Relaxed structures from a DFT study of the aqueous cleavage of the Si-N bond of Si(OH)2F-NHSiH3 (a cluster model of silicon nitride) by water (helped by H3PO4); 3 further explicit waters

They can include metastable forms and fragments. Learned potentials proposed many of the starting structures.

The reactants' complex (1 F, 17 H, 1 N, 10 O, 1 P and 2 Si atoms, singlet), relaxed in B3LYP-D4 in a continuum of water:
32
pbc="F F F"
O -0.944 -0.661 -1.406
Si -1.365 -1.414 -0.018
O -0.167 -1.493 1.081
F -1.605 -2.974 -0.371
N -2.783 -0.681 0.546
Si -4.034 0.164 -0.323
O 1.528 -0.984 -2.215
O 2.06 1.323 -0.693
P 2.383 0.978 0.75
O 3.201 2.169 1.429
O 1.199 0.711 1.643
O 3.419 -0.221 0.794
O 2.244 -2.485 0.071
O -0.333 1.928 -1.187
O -0.937 2.329 1.256
H -0.033 -0.87 -1.796
H 3.039 -1.111 0.522
H -2.952 -0.787 1.549
H -5.334 -0.098 0.34
H -3.806 1.632 -0.344
H -4.061 -0.325 -1.721
H 1.826 -0.145 -1.796
H 1.875 -1.671 -1.609
H 0.684 1.74 -1.022
H 3.914 2.538 0.879
H 0.309 -0.65 1.34
H 2.605 -3.341 0.348
H 1.378 -2.382 0.524
H -0.687 2.171 -0.246
H -0.704 1.015 -1.372
H -0.182 1.75 1.542
H -1.739 1.843 1.505

The products' complex (1 F, 17 H, 1 N, 10 O, 1 P and 2 Si atoms, singlet), relaxed in B3LYP-D4 in a continuum of water:
32
pbc="F F F"
O 2.515 -0.554 0.638
Si 2.313 -0.86 -0.944
O 1.301 0.191 -1.668
F 3.775 -0.72 -1.595
N -1.401 -0.839 -1.807
Si -2.917 0.145 -1.482
O 0.835 2.498 -0.441
O -1.987 -0.13 2.692
P -0.591 0.366 2.078
O -1.051 0.955 0.665
O 0.214 -0.9 1.882
O 0.044 1.442 2.906
O 1.835 -2.373 -1.286
O -0.505 -2.713 0.066
O 2.427 2.166 1.697
H 1.692 -0.694 1.197
H 1.199 1.11 -1.296
H -0.514 -0.292 -1.782
H -3.839 -0.264 -2.562
H -3.436 -0.256 -0.167
H -2.559 1.567 -1.601
H 0.729 3.379 -0.83
H 1.492 2.569 0.304
H -2.607 0.59 2.897
H -0.406 1.596 0.255
H -1.428 -1.291 -2.73
H 0.998 -2.672 -0.848
H 2.711 1.29 1.369
H -0.323 -2.121 0.847
H -0.896 -3.529 0.411
H 1.632 1.954 2.243
H -1.251 -1.609 -1.108

An intermediate (1 F, 17 H, 1 N, 10 O, 1 P and 2 Si atoms, singlet), relaxed in B3LYP-D4 in a continuum of water:
32
pbc="F F F"
O 2.171 0.626 -2.624
Si 1.765 0.701 -1.014
O 2.419 -0.364 0.108
F 2.927 1.894 -0.672
N 0.449 -0.676 -1.412
Si -0.617 -0.439 -2.854
O -2.929 -0.213 1.374
O -0.429 -3.471 2.783
P -0.011 -2.204 2.143
O 0.045 -1.037 3.196
O -0.917 -1.701 0.957
O 1.41 -2.376 1.483
O 0.026 1.392 2.321
O -2.276 1.848 -0.233
O 0.5 1.679 -0.483
H 2.869 1.236 -2.906
H 3.188 -0.022 0.589
H -0.117 -0.875 -0.568
H -1.893 -1.126 -2.559
H 0.056 -1.061 -4.009
H -0.841 1.004 -3.053
H -2.763 0.549 0.755
H -3.756 -0.62 1.073
H 0.978 -1.546 -1.552
H 0.068 -0.087 2.828
H -1.756 -1.138 1.175
H 0.163 1.443 1.351
H 0.749 1.913 2.705
H -2.699 1.887 -1.104
H -1.313 1.77 -0.411
H 0.76 2.606 -0.355
H 1.772 -1.593 0.969

An intermediate (1 F, 17 H, 1 N, 10 O, 1 P and 2 Si atoms, singlet), relaxed in B3LYP-D4 in a continuum of water:
32
pbc="F F F"
O -1.088 0.414 -0.66
Si -0.092 -0.846 -1.106
O 0.17 -1.993 0.112
F -1.403 -1.722 -1.736
N 0.74 -0.876 -2.607
Si 0.146 -1.499 -4.109
O -2.788 -0.003 1.407
O 1.074 0.786 2.194
P 0.298 -0.095 3.116
O 0.325 -1.597 2.67
O 0.956 -0.054 4.548
O -1.182 0.336 3.344
O 1.905 2.438 -1.32
O -0.071 2.675 0.568
O 1.446 0.036 -0.347
H -0.701 1.24 -0.288
H -0.422 -2.757 0.037
H 1.687 -0.504 -2.64
H -1.113 -0.844 -4.545
H -0.096 -2.965 -4.085
H 1.191 -1.224 -5.13
H -2.234 0.091 0.588
H -3.137 -0.908 1.384
H 1.692 0.905 -0.795
H -1.843 0.178 2.558
H 0.484 -0.534 5.252
H 1.585 2.558 -2.228
H 1.191 2.793 -0.743
H 0.301 2.154 1.317
H -0.686 3.316 0.956
H 1.378 0.259 0.624
H 0.288 -1.756 1.665

An intermediate (1 F, 17 H, 1 N, 10 O, 1 P and 2 Si atoms, singlet), relaxed in B3LYP-D4 in a continuum of water:
32
pbc="F F F"
O 0.768 -0.615 -1.837
Si 1.499 0.721 -1.174
O 1.397 2.24 -1.811
F 2.99 0.389 -1.909
N 2.291 0.473 0.481
Si 2.202 1.802 1.731
O -2.14 1.923 -1.459
O 1.137 -1.705 1.619
P -0.361 -1.831 1.669
O -0.905 -3.01 0.771
O -0.827 -2.383 3.101
O -1.096 -0.54 1.34
O -3.229 -0.295 -0.322
O -0.021 1.107 -0.253
O -1.538 -2.122 -1.588
H 1.336 -1.135 -2.426
H 2.109 2.472 -2.426
H 3.276 0.22 0.328
H 3.393 1.619 2.584
H 2.238 3.091 1.018
H 0.955 1.606 2.487
H -2.696 1.172 -1.133
H -2.093 1.812 -2.421
H 1.859 -0.401 0.925
H -1.156 -2.717 -0.173
H -0.419 -1.915 3.849
H -2.58 -0.414 0.415
H -4.11 -0.436 0.057
H -0.441 0.418 0.394
H -0.801 1.5 -0.783
H -0.768 -1.524 -1.731
H -2.27 -1.523 -1.324

An intermediate (1 F, 17 H, 1 N, 10 O, 1 P and 2 Si atoms, singlet), relaxed in B3LYP-D4 in a continuum of water:
32
pbc="F F F"
O -0.635 2.064 1.648
Si 0.081 1.545 0.211
O 1.741 1.178 0.285
F 0.47 3.19 -0.194
N -0.791 1.383 -1.267
Si -1.027 2.592 -2.477
O 0.968 -1.629 -2.427
O -2.563 -1.06 1.065
P -1.132 -1.351 0.486
O -1.249 -1.762 -0.946
O -0.578 -2.503 1.419
O -0.216 -0.143 0.731
O 2.082 -2.834 1.324
O 2.592 -1.056 -0.575
O -2.451 0.629 3.014
H -0.649 3.027 1.748
H 2.316 1.92 0.045
H -1.15 0.46 -1.505
H -1.85 1.971 -3.549
H 0.234 3.072 -3.103
H -1.757 3.786 -1.979
H 1.143 -2.494 -2.83
H 0.109 -1.728 -1.928
H -2.578 -0.437 1.873
H 1.956 -1.315 -1.36
H 0.406 -2.661 1.367
H 2.387 -3.735 1.122
H 2.485 -2.61 2.18
H 2.452 -1.736 0.15
H 2.264 -0.146 -0.211
H -3.264 1.15 3.109
H -1.796 1.234 2.573

An intermediate (1 F, 17 H, 1 N, 10 O, 1 P and 2 Si atoms, singlet), relaxed in B3LYP-D4 in a continuum of water:
32
pbc="F F F"
O -0.103 0.916 -2.565
Si 0.542 -0.127 -1.431
O 2.127 -0.144 -0.945
F 0.767 -1.358 -2.566
N 0.328 1.348 -0.143
Si 1.579 2.649 -0.165
O -2.599 2.009 -2.041
O -0.93 -2.955 1.014
P -1.051 -1.407 0.864
O -0.59 -1.048 -0.592
O -2.593 -1.187 0.902
O -0.278 -0.62 1.872
O 2.327 -1.406 2.252
O 1.505 -3.751 1.158
O -3.333 1.208 0.435
H -0.136 0.556 -3.465
H 2.691 -0.795 -1.39
H -0.609 1.753 -0.261
H 2.661 2.246 0.752
H 2.056 2.832 -1.548
H 0.922 3.885 0.318
H -3.036 1.522 -0.462
H -1.708 1.671 -2.289
H 0.032 -3.313 1.081
H -2.537 2.973 -2.123
H 2.51 -1.454 3.202
H 1.411 -1.043 2.183
H 0.298 0.91 0.795
H 1.629 -4.495 1.767
H 1.929 -2.968 1.601
H -2.915 1.81 1.071
H -2.894 -0.216 0.716
